Relaxed crystal structures

PbClF (P-62m), relaxed in HSE06:
{"group": "P-62m", "cell": {"a": 6.985, "c": 4.307}, "sites": [["Pb", "1b", 0, 0, 0.5], ["Pb", "2c", "1/3", "2/3", 0], ["F", "3f", 0.2591, 0, 0], ["Cl", "3g", 0.5836, 0, 0.5]]}

BaPb2Cl3F3 (P-62m), relaxed in HSE06:
{"group": "P-62m", "cell": {"a": 7.062, "c": 4.361}, "sites": [["Ba", "1b", 0, 0, 0.5], ["Pb", "2c", "1/3", "2/3", 0], ["F", "3f", 0.2594, 0, 0], ["Cl", "3g", 0.5657, 0, 0.5]]}

PbClF (Pnma), relaxed in HSE06:
{"group": "Pnma", "cell": {"a": 7.154, "b": 4.115, "c": 8.799}, "sites": [["Pb", "4c", 0.2915, 0.25, 0.0953], ["F", "4c", 0.1208, 0.25, 0.46], ["Cl", "4c", 0.0421, 0.25, 0.825]]}

TlPbF3 (R3c), relaxed in HSE06:
{"group": "R3c", "cell": {"a": 6.89, "c": 15.324}, "sites": [["Tl", "6a", 0, 0, 0.29], ["Pb", "6a", 0, 0, 0.0291], ["F", "18b", 0.4494, 0.063, 0.2596]]}
